Relaxed structures: Fm-3m Cu(100) on Pmc21 AlInN2(100) [wurtzite (11-20)]

5 cells of Cu(100) on 1 of AlInN2(100), with [031] along [001]; the film is strained by +2.1% and −4.9% in the plane and +2.1% along its normal. The learned potential PET-MAD placed the film on the substrate, for up to three pairs of terminations. DFT then relaxed up to 6 Å on each side of the interface, with the rest of the substrate held and the rest of the film rigid, and the same atoms of each slab alone.

The interface (Al12Cu35In12N24), relaxed in r2SCAN+rVV10:
83
Lattice="5.3682 0 0 0 5.7621 0 0 0 44.8" pbc="T T F"
N 1.823 2.096 6.938
N 4.508 3.668 6.937
Al 0.074 2.176 7.252
Al 2.759 3.588 7.252
In 2.658 0.976 8.523
In 5.342 4.79 8.524
N 4.833 1.093 8.645
N 2.15 4.671 8.645
N 1.902 2.084 10.233
N 4.587 3.679 10.232
Al 0.015 1.969 10.281
Al 2.7 3.794 10.281
In 2.688 1.014 11.894
N 4.87 1.093 11.894
In 0.004 4.748 11.894
N 2.185 4.669 11.894
Al 0.011 1.957 13.538
N 1.888 2.109 13.538
N 4.572 3.653 13.538
Al 2.695 3.805 13.538
In 2.688 1.014 15.182
N 4.87 1.093 15.182
In 0.004 4.748 15.182
N 2.185 4.669 15.182
Al 0.011 1.957 16.826
N 1.888 2.109 16.826
N 4.572 3.653 16.826
Al 2.695 3.805 16.826
In 2.688 1.014 18.47
N 4.87 1.093 18.47
In 0.004 4.748 18.47
N 2.185 4.669 18.47
Al 0.011 1.957 20.114
N 1.888 2.109 20.114
N 4.572 3.653 20.114
Al 2.695 3.805 20.114
N 4.863 1.093 21.748
N 2.175 4.683 21.726
In 2.684 1.018 21.767
In 0.001 4.755 21.76
Al 0.009 1.957 23.388
N 1.881 2.138 23.403
N 4.545 3.644 23.402
Al 2.669 3.836 23.375
N 2.1 4.789 24.876
N 4.879 1.075 24.98
In 5.3 4.731 25.043
In 2.677 1.093 25.07
Cu 0.5 1.439 26.743
Cu 1.889 4.5 26.843
Cu 3.903 0.059 27.245
Cu 2.804 2.328 27.303
Cu 4.892 3.568 27.297
Cu 2.204 0.639 28.892
Cu 1.175 2.946 28.945
Cu 0.161 5.239 28.931
Cu 4.455 1.754 28.981
Cu 3.279 4.136 28.983
Cu 3.867 0.066 30.756
Cu 0.664 1.21 30.773
Cu 2.797 2.364 30.756
Cu 4.934 3.522 30.765
Cu 1.709 4.68 30.776
Cu 2.258 0.64 32.58
Cu 4.405 1.792 32.58
Cu 1.184 2.945 32.58
Cu 3.331 4.097 32.58
Cu 0.11 5.25 32.58
Cu 3.868 0.066 34.374
Cu 0.647 1.218 34.374
Cu 2.794 2.371 34.374
Cu 4.941 3.523 34.374
Cu 1.72 4.676 34.374
Cu 2.255 0.639 36.185
Cu 4.403 1.791 36.185
Cu 1.182 2.943 36.185
Cu 3.329 4.096 36.185
Cu 0.108 5.248 36.185
Cu 3.865 0.063 37.943
Cu 0.644 1.215 37.943
Cu 2.791 2.368 37.943
Cu 4.939 3.52 37.943
Cu 1.718 4.672 37.943

The strained slab of Fm-3m Cu(100) alone (Cu35), relaxed in r2SCAN+rVV10:
35
Lattice="5.3682 0 0 0 5.7621 0 0 0 24" pbc="T T F"
Cu 3.889 0.073 6.602
Cu 0.668 1.225 6.602
Cu 2.816 2.377 6.602
Cu 4.963 3.53 6.602
Cu 1.742 4.682 6.602
Cu 2.279 0.649 8.369
Cu 4.426 1.801 8.369
Cu 1.206 2.954 8.369
Cu 3.353 4.106 8.369
Cu 0.132 5.259 8.369
Cu 3.89 0.073 10.186
Cu 0.669 1.225 10.186
Cu 2.816 2.378 10.186
Cu 4.963 3.53 10.186
Cu 1.743 4.683 10.185
Cu 2.28 0.649 11.998
Cu 4.427 1.802 11.998
Cu 1.206 2.954 11.998
Cu 3.353 4.106 11.998
Cu 0.133 5.259 11.998
Cu 3.89 0.075 13.793
Cu 0.669 1.228 13.793
Cu 2.816 2.38 13.793
Cu 4.963 3.533 13.793
Cu 1.743 4.685 13.793
Cu 2.278 0.648 15.604
Cu 4.425 1.8 15.604
Cu 1.204 2.953 15.604
Cu 3.351 4.105 15.604
Cu 0.13 5.258 15.604
Cu 3.887 0.072 17.362
Cu 0.666 1.224 17.362
Cu 2.814 2.377 17.362
Cu 4.961 3.529 17.362
Cu 1.74 4.681 17.362

The interface (Al12Cu35In12N24), relaxed in r2SCAN+rVV10:
83
Lattice="5.3682 0 0 0 5.7621 0 0 0 44.8" pbc="T T F"
In 2.756 0.914 7.12
N 4.811 1.071 7.078
N 2.125 4.695 7.081
In 0.07 4.851 7.118
Al 5.357 1.951 8.64
N 1.869 2.113 8.624
N 4.555 3.653 8.623
Al 2.674 3.813 8.64
In 2.675 1.01 10.303
N 4.859 1.095 10.306
N 2.175 4.669 10.308
In 5.359 4.753 10.304
Al 0.011 1.957 11.939
N 1.888 2.109 11.939
N 4.572 3.653 11.939
Al 2.695 3.805 11.939
In 2.688 1.014 13.583
N 4.87 1.093 13.583
In 0.004 4.748 13.583
N 2.185 4.669 13.583
Al 0.011 1.957 15.227
N 1.888 2.109 15.227
N 4.572 3.653 15.227
Al 2.695 3.805 15.227
In 2.688 1.014 16.871
N 4.87 1.093 16.871
In 0.004 4.748 16.871
N 2.185 4.669 16.871
Al 0.011 1.957 18.515
N 1.888 2.109 18.515
N 4.572 3.653 18.515
Al 2.695 3.805 18.515
In 2.688 1.014 20.159
N 4.87 1.093 20.159
In 0.004 4.748 20.159
N 2.185 4.669 20.159
Al 0.015 1.961 21.779
N 1.894 2.1 21.811
N 4.582 3.664 21.834
Al 2.698 3.798 21.778
N 4.829 1.057 23.381
N 2.159 4.698 23.379
In 2.667 1.009 23.495
In 5.356 4.744 23.527
Al 5.342 1.959 24.934
N 1.792 2.188 25.011
Al 2.654 3.811 24.951
N 4.515 3.606 25.154
Cu 0.543 4.185 26.778
Cu 1.712 1.627 26.896
Cu 3.862 2.871 27.034
Cu 4.834 0.606 27.051
Cu 2.732 5.169 27.077
Cu 2.167 3.457 28.742
Cu 1.11 0 28.787
Cu 3.253 1.182 28.813
Cu 0.081 2.302 28.789
Cu 4.367 4.583 28.821
Cu 4.875 0.573 30.614
Cu 1.651 1.728 30.61
Cu 3.802 2.882 30.609
Cu 0.601 4.027 30.611
Cu 2.734 5.186 30.599
Cu 3.269 1.15 32.424
Cu 0.048 2.303 32.424
Cu 2.196 3.455 32.424
Cu 4.343 4.607 32.424
Cu 1.122 5.76 32.424
Cu 4.879 0.576 34.218
Cu 1.658 1.728 34.218
Cu 3.806 2.881 34.218
Cu 0.585 4.033 34.218
Cu 2.732 5.186 34.218
Cu 3.267 1.149 36.029
Cu 0.046 2.301 36.029
Cu 2.193 3.454 36.029
Cu 4.341 4.606 36.029
Cu 1.12 5.758 36.029
Cu 4.877 0.573 37.787
Cu 1.656 1.725 37.787
Cu 3.803 2.877 37.787
Cu 0.582 4.03 37.787
Cu 2.729 5.182 37.787
